Relaxed structures from a DFT study of V on Cu's site at the 1/2⟨110⟩ edge dislocation in Cu (Fm-3m)

They can include metastable forms and reference structures, such as a clean host or a free molecule. Learned potentials proposed many of the starting structures, and made any amorphous part.

The defect in the dipole's cell (Cu743V, net moment 1.8 μB), relaxed in PBEsol with the first 506 atoms held:
744
Lattice="39.2928 0 0 0.0652 24.6673 2.1821 0 0 8.7284" pbc="T T T"
Cu 5.089 1.185 0.643
Cu 7.713 1.241 0.63
Cu 12.999 1.242 0.629
Cu 15.63 1.194 0.639
Cu 10.354 1.254 0.627
Cu 18.799 7.198 0.646
Cu 20.872 0.974 0.684
Cu 39.145 0.963 0.687
Cu 2.47 1.083 0.664
Cu 18.251 1.096 0.66
Cu 4.413 7.314 0.707
Cu 16.393 7.328 0.745
Cu 6.801 7.376 0.841
Cu 14.007 7.36 0.882
Cu 9.194 7.347 0.952
Cu 11.606 7.337 0.968
Cu 11.69 3.262 1.247
Cu 1.09 3.043 1.344
Cu 19.637 3.057 1.338
Cu 3.714 3.163 1.313
Cu 6.355 3.248 1.277
Cu 14.358 3.248 1.267
Cu 17.007 3.177 1.303
Cu 9.016 3.266 1.251
Cu 25.071 9.005 1.345
Cu 27.552 8.967 1.328
Cu 30.038 8.955 1.322
Cu 32.524 8.962 1.328
Cu 35.009 8.998 1.342
Cu 22.25 2.94 1.364
Cu 37.776 2.931 1.367
Cu 22.6 9.085 1.366
Cu 37.483 9.075 1.36
Cu 0.648 9.191 1.385
Cu 20.147 9.207 1.397
Cu 3.089 9.328 1.43
Cu 17.708 9.346 1.448
Cu 5.526 9.432 1.498
Cu 15.269 9.433 1.52
Cu 0.508 15.44 1.487
Cu 20.303 15.45 1.482
Cu 2.964 15.559 1.514
Cu 5.437 15.64 1.531
Cu 15.375 15.643 1.532
Cu 17.848 15.568 1.511
Cu 7.921 15.679 1.546
Cu 12.893 15.679 1.548
Cu 10.399 9.442 1.607
Cu 12.832 9.444 1.587
Cu 7.966 9.455 1.571
Cu 10.407 15.689 1.554
Cu 10.356 5.27 1.825
Cu 13.034 5.269 1.841
Cu 4.961 5.233 1.935
Cu 15.742 5.24 1.909
Cu 7.671 5.276 1.856
Cu 21.044 5.02 2.031
Cu 38.989 5.01 2.039
Cu 2.3 5.124 2.001
Cu 18.425 5.138 1.986
Cu 28.745 4.833 2.072
Cu 31.298 4.831 2.073
Cu 23.625 4.925 2.056
Cu 26.189 4.862 2.068
Cu 33.853 4.858 2.071
Cu 36.414 4.918 2.061
Cu 23.883 11.112 2.106
Cu 36.209 11.102 2.103
Cu 21.429 11.22 2.137
Cu 38.665 11.208 2.132
Cu 1.818 11.341 2.164
Cu 18.982 11.357 2.171
Cu 4.266 11.46 2.203
Cu 6.72 11.522 2.248
Cu 16.533 11.468 2.212
Cu 1.288 23.669 2.191
Cu 19.561 23.681 2.189
Cu 3.9 23.779 2.171
Cu 16.947 23.789 2.17
Cu 6.506 23.856 2.16
Cu 9.114 23.892 2.158
Cu 11.727 23.894 2.159
Cu 14.338 23.862 2.16
Cu 9.175 11.532 2.286
Cu 11.625 11.528 2.291
Cu 14.078 11.518 2.26
Cu 1.626 17.575 2.27
Cu 19.193 17.585 2.266
Cu 4.123 17.67 2.273
Cu 6.636 17.729 2.274
Cu 14.188 17.732 2.275
Cu 16.699 17.677 2.273
Cu 9.154 17.755 2.276
Cu 11.671 17.755 2.277
Cu 3.779 1.138 2.835
Cu 6.399 1.22 2.817
Cu 14.316 1.224 2.814
Cu 16.941 1.15 2.831
Cu 9.031 1.251 2.81
Cu 11.678 1.251 2.809
Cu 24.998 6.94 2.784
Cu 27.512 6.899 2.781
Cu 30.03 6.886 2.78
Cu 32.547 6.896 2.782
Cu 35.064 6.934 2.784
Cu 22.495 7.017 2.787
Cu 37.572 7.008 2.784
Cu 0.765 7.115 2.794
Cu 20.02 7.13 2.805
Cu 3.209 7.248 2.841
Cu 1.16 1.023 2.858
Cu 19.562 1.036 2.854
Cu 17.591 7.269 2.869
Cu 0.561 13.357 2.907
Cu 20.244 13.369 2.907
Cu 3.01 13.484 2.937
Cu 17.794 13.494 2.938
Cu 5.608 7.36 2.953
Cu 15.2 7.36 2.996
Cu 5.47 13.57 2.965
Cu 7.936 13.607 2.993
Cu 10.403 13.612 3.007
Cu 12.869 13.604 2.997
Cu 15.334 13.572 2.97
Cu 2.738 19.674 3.008
Cu 18.099 19.684 3.009
Cu 5.306 19.753 2.991
Cu 7.864 19.8 2.985
Cu 10.417 19.815 2.985
Cu 12.971 19.803 2.987
Cu 15.529 19.76 2.993
Cu 12.81 7.347 3.118
Cu 7.995 7.365 3.088
Cu 10.399 7.336 3.155
Cu 7.683 3.263 3.444
Cu 10.353 3.264 3.428
Cu 13.026 3.259 3.437
Cu 20.946 2.996 3.534
Cu 39.077 2.984 3.539
Cu 2.4 3.104 3.512
Cu 18.324 3.12 3.504
Cu 5.032 3.214 3.477
Cu 15.685 3.222 3.467
Cu 23.833 9.04 3.537
Cu 26.311 8.982 3.518
Cu 28.795 8.958 3.506
Cu 31.281 8.956 3.506
Cu 33.767 8.975 3.517
Cu 36.248 9.031 3.533
Cu 23.549 2.892 3.555
Cu 36.479 2.884 3.558
Cu 21.371 9.142 3.562
Cu 38.715 9.129 3.553
Cu 1.87 9.259 3.587
Cu 18.926 9.278 3.602
Cu 4.307 9.389 3.643
Cu 14.05 9.445 3.74
Cu 16.489 9.4 3.664
Cu 6.747 9.452 3.719
Cu 1.733 15.503 3.684
Cu 19.077 15.513 3.68
Cu 4.199 15.605 3.705
Cu 16.613 15.611 3.704
Cu 6.678 15.664 3.721
Cu 9.164 15.687 3.733
Cu 11.65 15.686 3.735
Cu 14.135 15.665 3.723
Cu 1.356 21.648 3.703
Cu 19.487 21.659 3.703
Cu 3.956 21.751 3.683
Cu 6.545 21.821 3.673
Cu 14.296 21.827 3.674
Cu 16.885 21.76 3.683
Cu 9.128 21.856 3.671
Cu 11.711 21.858 3.672
Cu 9.183 9.448 3.778
Cu 11.615 9.441 3.786
Cu 9.018 5.274 4.016
Cu 11.693 5.269 4.009
Cu 17.093 5.196 4.133
Cu 6.315 5.265 4.074
Cu 14.385 5.262 4.051
Cu 24.909 4.889 4.246
Cu 35.132 4.884 4.25
Cu 22.338 4.968 4.228
Cu 37.699 4.961 4.234
Cu 0.993 5.065 4.204
Cu 19.741 5.077 4.194
Cu 3.622 5.183 4.154
Cu 27.468 4.844 4.253
Cu 30.021 4.828 4.255
Cu 32.575 4.841 4.255
Cu 37.438 11.149 4.3
Cu 22.654 11.16 4.304
Cu 0.595 11.273 4.329
Cu 20.205 11.288 4.336
Cu 5.203 23.822 4.347
Cu 15.642 23.831 4.346
Cu 7.809 23.879 4.34
Cu 10.42 23.897 4.341
Cu 13.033 23.882 4.341
Cu 3.041 11.406 4.365
Cu 17.758 11.419 4.373
Cu 5.492 11.499 4.407
Cu 15.305 11.501 4.418
Cu 20.87 23.62 4.383
Cu 39.272 23.609 4.384
Cu 2.595 23.727 4.363
Cu 18.253 23.739 4.361
Cu 7.948 11.531 4.452
Cu 10.4 11.53 4.475
Cu 12.851 11.526 4.461
Cu 2.872 17.626 4.455
Cu 17.949 17.636 4.453
Cu 5.379 17.704 4.455
Cu 7.895 17.745 4.457
Cu 12.93 17.747 4.459
Cu 15.445 17.709 4.456
Cu 10.413 17.758 4.459
Cu 20.872 0.974 5.048
Cu 2.47 1.083 5.029
Cu 18.251 1.096 5.024
Cu 5.089 1.185 5.007
Cu 7.713 1.241 4.994
Cu 12.999 1.242 4.993
Cu 15.63 1.194 5.003
Cu 10.354 1.254 4.991
Cu 26.254 6.915 4.964
Cu 28.771 6.889 4.962
Cu 31.288 6.888 4.963
Cu 33.806 6.911 4.966
Cu 23.744 6.974 4.967
Cu 36.32 6.966 4.966
Cu 21.253 7.069 4.975
Cu 38.819 7.058 4.969
Cu 1.993 7.179 4.992
Cu 18.799 7.198 5.011
Cu 39.145 0.963 5.051
Cu 4.413 7.314 5.071
Cu 16.393 7.328 5.109
Cu 21.467 13.3 5.072
Cu 38.631 13.289 5.072
Cu 1.784 13.423 5.105
Cu 19.02 13.436 5.105
Cu 4.239 13.533 5.133
Cu 16.565 13.54 5.136
Cu 6.801 7.376 5.206
Cu 14.007 7.36 5.246
Cu 6.703 13.594 5.162
Cu 9.17 13.612 5.185
Cu 11.636 13.61 5.187
Cu 14.101 13.593 5.167
Cu 1.447 19.623 5.204
Cu 19.391 19.634 5.205
Cu 4.023 19.717 5.18
Cu 16.812 19.727 5.182
Cu 6.586 19.781 5.169
Cu 9.141 19.811 5.166
Cu 11.694 19.812 5.167
Cu 14.249 19.785 5.171
Cu 9.194 7.347 5.316
Cu 11.606 7.337 5.332
Cu 6.355 3.248 5.641
Cu 14.358 3.248 5.632
Cu 9.016 3.266 5.615
Cu 11.69 3.262 5.612
Cu 22.25 2.94 5.728
Cu 37.776 2.931 5.731
Cu 1.09 3.043 5.708
Cu 19.637 3.057 5.702
Cu 3.714 3.163 5.677
Cu 17.007 3.177 5.668
Cu 25.071 9.005 5.709
Cu 27.552 8.967 5.693
Cu 30.038 8.955 5.686
Cu 32.524 8.962 5.692
Cu 35.009 8.998 5.707
Cu 22.6 9.085 5.73
Cu 37.483 9.075 5.724
Cu 0.648 9.191 5.75
Cu 20.147 9.207 5.761
Cu 3.089 9.328 5.794
Cu 17.708 9.346 5.812
Cu 20.303 15.45 5.846
Cu 5.526 9.432 5.862
Cu 15.269 9.433 5.884
Cu 7.966 9.455 5.936
Cu 0.508 15.44 5.851
Cu 2.964 15.559 5.878
Cu 5.437 15.64 5.896
Cu 15.375 15.643 5.896
Cu 17.848 15.568 5.875
Cu 7.921 15.679 5.91
Cu 10.407 15.689 5.918
Cu 12.893 15.679 5.912
Cu 2.658 21.703 5.874
Cu 18.184 21.713 5.874
Cu 5.251 21.791 5.859
Cu 7.837 21.843 5.854
Cu 13.003 21.847 5.855
Cu 15.589 21.798 5.86
Cu 10.42 21.861 5.854
Cu 10.399 9.442 5.971
Cu 12.832 9.444 5.951
Cu 7.671 5.276 6.22
Cu 10.356 5.27 6.189
Cu 13.034 5.268 6.205
Cu 18.425 5.138 6.35
Cu 4.961 5.233 6.299
Cu 15.742 5.24 6.273
Cu 28.745 4.833 6.436
Cu 31.298 4.831 6.437
Cu 23.625 4.925 6.421
Cu 26.189 4.862 6.432
Cu 33.853 4.858 6.435
Cu 36.414 4.918 6.425
Cu 21.044 5.02 6.395
Cu 38.989 5.01 6.403
Cu 2.3 5.124 6.365
Cu 23.883 11.112 6.471
Cu 36.209 11.102 6.468
Cu 21.429 11.22 6.501
Cu 38.665 11.208 6.496
Cu 1.818 11.341 6.528
Cu 18.982 11.357 6.535
Cu 3.9 23.779 6.536
Cu 16.947 23.789 6.534
Cu 6.506 23.856 6.524
Cu 9.114 23.892 6.523
Cu 11.727 23.894 6.523
Cu 14.338 23.862 6.525
Cu 4.266 11.46 6.567
Cu 6.72 11.522 6.612
Cu 9.175 11.532 6.65
Cu 14.078 11.518 6.624
Cu 16.533 11.468 6.577
Cu 1.626 17.575 6.634
Cu 19.193 17.585 6.631
Cu 4.123 17.67 6.637
Cu 6.636 17.729 6.638
Cu 14.188 17.732 6.639
Cu 16.699 17.677 6.637
Cu 9.154 17.755 6.641
Cu 11.671 17.755 6.642
Cu 1.288 23.669 6.555
Cu 19.561 23.681 6.553
Cu 11.625 11.528 6.655
Cu 24.998 6.94 7.148
Cu 27.512 6.899 7.145
Cu 30.03 6.886 7.144
Cu 32.547 6.896 7.146
Cu 35.064 6.934 7.148
Cu 37.572 7.008 7.148
Cu 1.16 1.023 7.222
Cu 19.562 1.036 7.218
Cu 3.779 1.138 7.199
Cu 6.399 1.22 7.181
Cu 14.316 1.224 7.178
Cu 16.941 1.15 7.195
Cu 9.031 1.251 7.173
Cu 11.678 1.251 7.173
Cu 22.495 7.017 7.151
Cu 0.765 7.115 7.157
Cu 20.02 7.13 7.168
Cu 3.209 7.248 7.204
Cu 17.591 7.269 7.233
Cu 5.608 7.36 7.316
Cu 0.561 13.357 7.271
Cu 20.244 13.369 7.271
Cu 3.01 13.484 7.302
Cu 17.794 13.494 7.303
Cu 5.47 13.57 7.33
Cu 15.334 13.572 7.334
Cu 7.864 19.8 7.349
Cu 10.417 19.815 7.349
Cu 15.2 7.36 7.36
Cu 7.936 13.607 7.357
Cu 10.403 13.612 7.371
Cu 12.869 13.604 7.362
Cu 2.738 19.674 7.372
Cu 18.099 19.684 7.374
Cu 5.306 19.753 7.355
Cu 12.971 19.803 7.351
Cu 15.529 19.76 7.357
Cu 10.399 7.336 7.519
Cu 12.809 7.347 7.482
Cu 7.995 7.365 7.452
Cu 5.032 3.214 7.841
Cu 15.685 3.222 7.83
Cu 7.683 3.263 7.808
Cu 10.353 3.264 7.792
Cu 13.026 3.259 7.801
Cu 23.549 2.892 7.919
Cu 36.479 2.884 7.921
Cu 20.946 2.996 7.898
Cu 39.077 2.984 7.902
Cu 2.4 3.104 7.875
Cu 18.324 3.12 7.868
Cu 23.833 9.04 7.901
Cu 26.311 8.982 7.882
Cu 28.795 8.958 7.869
Cu 31.281 8.956 7.869
Cu 33.767 8.975 7.881
Cu 36.248 9.031 7.896
Cu 21.371 9.142 7.926
Cu 38.715 9.129 7.917
Cu 1.87 9.259 7.951
Cu 18.926 9.278 7.965
Cu 4.307 9.389 8.007
Cu 16.489 9.4 8.028
Cu 1.733 15.503 8.049
Cu 19.077 15.513 8.045
Cu 3.956 21.751 8.048
Cu 6.545 21.821 8.037
Cu 14.296 21.827 8.038
Cu 16.885 21.76 8.048
Cu 9.128 21.856 8.036
Cu 11.711 21.858 8.036
Cu 9.183 9.448 8.142
Cu 14.05 9.445 8.104
Cu 6.747 9.452 8.083
Cu 4.199 15.605 8.07
Cu 16.613 15.611 8.069
Cu 6.678 15.664 8.086
Cu 9.164 15.687 8.098
Cu 11.65 15.686 8.099
Cu 14.135 15.665 8.088
Cu 1.356 21.648 8.067
Cu 19.487 21.659 8.067
Cu 11.615 9.441 8.15
Cu 6.315 5.265 8.438
Cu 9.018 5.274 8.38
Cu 11.693 5.269 8.373
Cu 14.385 5.262 8.414
Cu 3.622 5.183 8.518
Cu 17.093 5.196 8.497
Cu 27.468 4.844 8.616
Cu 30.021 4.828 8.618
Cu 32.575 4.841 8.619
Cu 24.909 4.889 8.609
Cu 35.132 4.884 8.613
Cu 22.338 4.968 8.592
Cu 37.699 4.961 8.597
Cu 0.993 5.065 8.568
Cu 19.741 5.077 8.558
Cu 37.438 11.149 8.663
Cu 22.654 11.16 8.668
Cu 0.595 11.273 8.693
Cu 20.205 11.288 8.699
Cu 3.041 11.406 8.729
Cu 17.758 11.419 8.737
Cu 20.87 23.62 8.748
Cu 39.272 23.609 8.749
Cu 2.595 23.727 8.727
Cu 18.253 23.739 8.725
Cu 5.203 23.822 8.711
Cu 15.642 23.831 8.711
Cu 7.809 23.879 8.705
Cu 10.42 23.897 8.706
Cu 13.033 23.882 8.706
Cu 5.492 11.499 8.771
Cu 7.948 11.531 8.816
Cu 10.4 11.53 8.839
Cu 12.851 11.526 8.825
Cu 15.305 11.501 8.782
Cu 2.872 17.626 8.82
Cu 17.949 17.636 8.818
Cu 5.379 17.704 8.82
Cu 7.895 17.745 8.822
Cu 12.93 17.747 8.823
Cu 15.445 17.709 8.821
Cu 10.413 17.758 8.824
Cu 26.254 6.915 9.328
Cu 28.771 6.889 9.326
Cu 31.288 6.888 9.327
Cu 33.806 6.911 9.329
Cu 23.744 6.974 9.331
Cu 36.32 6.966 9.33
Cu 21.253 7.069 9.338
Cu 38.819 7.058 9.332
Cu 1.993 7.179 9.356
Cu 21.467 13.3 9.436
Cu 38.631 13.289 9.437
Cu 1.784 13.423 9.47
Cu 19.02 13.436 9.47
Cu 4.239 13.533 9.498
Cu 16.565 13.54 9.501
Cu 6.703 13.594 9.527
Cu 9.17 13.612 9.549
Cu 14.101 13.593 9.532
Cu 4.023 19.717 9.545
Cu 16.812 19.727 9.546
Cu 6.586 19.781 9.534
Cu 9.141 19.811 9.531
Cu 11.694 19.812 9.532
Cu 14.249 19.785 9.536
Cu 11.636 13.61 9.552
Cu 1.447 19.623 9.568
Cu 19.391 19.634 9.57
Cu 2.658 21.703 10.239
Cu 18.184 21.713 10.239
Cu 5.251 21.791 10.224
Cu 7.837 21.843 10.218
Cu 13.003 21.847 10.22
Cu 15.589 21.798 10.224
Cu 10.42 21.861 10.219
Cu 31.319 0.75 0.712
Cu 26.088 0.798 0.715
Cu 28.706 0.751 0.711
Cu 33.935 0.793 0.716
Cu 23.486 0.865 0.703
Cu 36.534 0.857 0.705
Cu 27.434 2.8 1.382
Cu 30.016 2.785 1.381
Cu 32.598 2.797 1.384
Cu 35.186 2.85 1.382
Cu 24.843 2.856 1.38
Cu 25.181 15.216 1.364
Cu 34.923 15.207 1.372
Cu 22.742 15.313 1.435
Cu 37.361 15.305 1.441
Cu 28.845 17.28 1.923
Cu 31.26 17.272 1.93
Cu 26.453 17.277 2.015
Cu 33.649 17.264 2.031
Cu 28.811 11.03 2.055
Cu 31.278 11.027 2.055
Cu 33.745 11.045 2.075
Cu 26.345 11.053 2.075
Cu 24.067 17.329 2.147
Cu 36.036 17.323 2.162
Cu 21.655 17.461 2.236
Cu 38.453 17.453 2.244
Cu 27.415 23.422 2.246
Cu 30.076 23.396 2.238
Cu 32.735 23.418 2.246
Cu 24.799 23.462 2.232
Cu 35.348 23.455 2.232
Cu 22.18 23.56 2.212
Cu 37.964 23.551 2.213
Cu 25.142 13.147 2.826
Cu 27.596 13.112 2.784
Cu 30.048 13.107 2.767
Cu 32.501 13.105 2.786
Cu 34.956 13.138 2.828
Cu 30.013 0.749 2.889
Cu 24.79 0.821 2.893
Cu 27.401 0.764 2.894
Cu 32.623 0.76 2.895
Cu 35.231 0.815 2.894
Cu 22.179 0.917 2.877
Cu 37.839 0.907 2.879
Cu 22.689 13.236 2.871
Cu 37.409 13.227 2.872
Cu 0.152 19.568 3.038
Cu 20.688 19.578 3.04
Cu 23.322 19.46 3.097
Cu 36.818 19.452 3.091
Cu 26.01 19.383 3.169
Cu 28.702 19.369 3.236
Cu 31.443 19.364 3.233
Cu 34.138 19.375 3.16
Cu 26.4 15.197 3.508
Cu 28.834 15.188 3.463
Cu 31.268 15.182 3.467
Cu 33.702 15.186 3.516
Cu 26.141 2.822 3.563
Cu 28.725 2.786 3.565
Cu 31.307 2.785 3.566
Cu 33.89 2.818 3.565
Cu 36.142 15.246 3.59
Cu 23.96 15.254 3.583
Cu 21.523 15.38 3.644
Cu 38.579 15.372 3.649
Cu 22.103 21.538 3.731
Cu 38.036 21.53 3.73
Cu 24.736 21.433 3.768
Cu 27.383 21.388 3.795
Cu 30.075 21.364 3.781
Cu 32.764 21.381 3.793
Cu 35.408 21.426 3.766
Cu 27.643 17.284 4.139
Cu 30.052 17.307 4.079
Cu 27.578 11.039 4.245
Cu 30.044 11.029 4.233
Cu 32.511 11.033 4.245
Cu 32.459 17.272 4.152
Cu 25.113 11.076 4.273
Cu 34.978 11.068 4.272
Cu 25.256 17.286 4.265
Cu 34.845 17.277 4.282
Cu 22.863 17.389 4.384
Cu 37.241 17.384 4.395
Cu 0.389 17.517 4.444
Cu 20.428 17.526 4.438
Cu 26.11 23.428 4.422
Cu 28.754 23.388 4.418
Cu 31.397 23.386 4.418
Cu 34.037 23.422 4.422
Cu 23.489 23.506 4.407
Cu 36.656 23.498 4.407
Cu 26.37 13.127 4.985
Cu 28.823 13.109 4.955
Cu 31.274 13.104 4.957
Cu 33.728 13.118 4.988
Cu 23.915 13.184 5.031
Cu 36.183 13.175 5.033
Cu 28.707 0.75 5.074
Cu 31.318 0.748 5.075
Cu 26.097 0.787 5.075
Cu 33.926 0.782 5.076
Cu 23.487 0.864 5.067
Cu 36.533 0.856 5.069
Cu 21.999 19.518 5.247
Cu 38.137 19.509 5.242
Cu 24.67 19.413 5.319
Cu 35.475 19.405 5.31
Cu 27.357 19.372 5.389
Cu 30.072 19.37 5.399
Cu 32.788 19.364 5.383
Cu 30.051 15.199 5.636
Cu 27.434 2.799 5.746
Cu 30.016 2.784 5.747
Cu 32.598 2.796 5.748
Cu 35.183 2.846 5.744
Cu 24.846 2.852 5.742
Cu 25.179 15.214 5.728
Cu 27.617 15.195 5.661
Cu 32.485 15.185 5.667
Cu 34.924 15.205 5.736
Cu 22.742 15.312 5.799
Cu 37.36 15.305 5.805
Cu 23.418 21.48 5.932
Cu 36.723 21.473 5.929
Cu 20.793 21.6 5.899
Cu 39.345 21.59 5.898
Cu 26.065 21.4 5.967
Cu 28.736 21.377 5.97
Cu 31.413 21.373 5.969
Cu 34.08 21.393 5.964
Cu 28.847 17.298 6.272
Cu 31.257 17.291 6.278
Cu 28.811 11.03 6.42
Cu 31.278 11.027 6.42
Cu 33.746 11.044 6.439
Cu 26.344 11.052 6.439
Cu 26.45 17.277 6.379
Cu 33.651 17.264 6.395
Cu 24.064 17.327 6.514
Cu 36.038 17.321 6.529
Cu 21.652 17.46 6.6
Cu 38.455 17.452 6.608
Cu 27.434 23.402 6.603
Cu 30.076 23.393 6.594
Cu 32.715 23.397 6.604
Cu 24.802 23.459 6.597
Cu 35.344 23.452 6.597
Cu 22.179 23.56 6.577
Cu 37.965 23.551 6.577
Cu 27.594 13.112 7.146
Cu 30.049 13.108 7.13
Cu 32.504 13.106 7.149
Cu 22.18 0.916 7.241
Cu 37.838 0.906 7.243
Cu 25.141 13.149 7.191
Cu 34.957 13.139 7.193
Cu 22.69 13.236 7.235
Cu 37.409 13.226 7.236
Cu 24.792 0.82 7.253
Cu 27.4 0.766 7.259
Cu 30.013 0.751 7.257
Cu 32.625 0.763 7.26
Cu 35.229 0.814 7.255
Cu 0.151 19.567 7.402
Cu 20.689 19.578 7.405
Cu 26.024 19.383 7.549
Cu 34.122 19.374 7.54
Cu 23.325 19.46 7.457
Cu 36.815 19.452 7.451
Cu 28.732 19.373 7.561
Cu 31.413 19.368 7.558
Cu 28.831 15.184 7.82
Cu 31.271 15.18 7.823
Cu 26.14 2.822 7.927
Cu 28.725 2.788 7.93
Cu 31.308 2.787 7.931
Cu 33.891 2.818 7.929
Cu 26.401 15.202 7.874
Cu 33.702 15.191 7.882
Cu 23.959 15.253 7.949
Cu 36.143 15.245 7.956
Cu 21.523 15.381 8.008
Cu 38.579 15.372 8.013
Cu 24.742 21.43 8.13
Cu 35.401 21.423 8.127
Cu 22.105 21.538 8.096
Cu 38.034 21.529 8.095
Cu 27.403 21.38 8.157
Cu 30.075 21.39 8.161
Cu 32.743 21.373 8.155
Cu 30.052 17.275 8.434
Cu 27.653 17.299 8.501
Cu 32.449 17.287 8.514
Cu 27.578 11.039 8.609
Cu 30.044 11.028 8.598
Cu 32.511 11.033 8.609
Cu 25.112 11.075 8.637
Cu 34.979 11.066 8.635
Cu 25.261 17.287 8.63
Cu 34.841 17.277 8.646
Cu 22.864 17.39 8.746
Cu 37.241 17.384 8.758
Cu 0.389 17.516 8.809
Cu 20.428 17.526 8.803
Cu 26.117 23.423 8.783
Cu 28.751 23.399 8.786
Cu 31.401 23.397 8.786
Cu 34.031 23.417 8.783
Cu 23.49 23.505 8.768
Cu 36.655 23.497 8.768
Cu 26.367 13.123 9.348
Cu 28.823 13.108 9.317
Cu 31.275 13.104 9.318
Cu 33.731 13.114 9.351
Cu 23.915 13.185 9.396
Cu 36.183 13.176 9.398
Cu 21.998 19.518 9.609
Cu 38.138 19.509 9.605
Cu 24.66 19.413 9.68
Cu 35.485 19.404 9.671
Cu 27.381 19.378 9.759
V 30.072 19.367 9.771
Cu 32.765 19.37 9.753
Cu 27.615 15.185 10.024
Cu 30.051 15.187 9.999
Cu 32.487 15.176 10.03
Cu 26.058 21.404 10.329
Cu 34.088 21.396 10.326
Cu 23.419 21.48 10.294
Cu 36.723 21.473 10.292
Cu 20.792 21.6 10.262
Cu 39.346 21.59 10.262
Cu 28.715 21.404 10.354
Cu 31.434 21.4 10.353
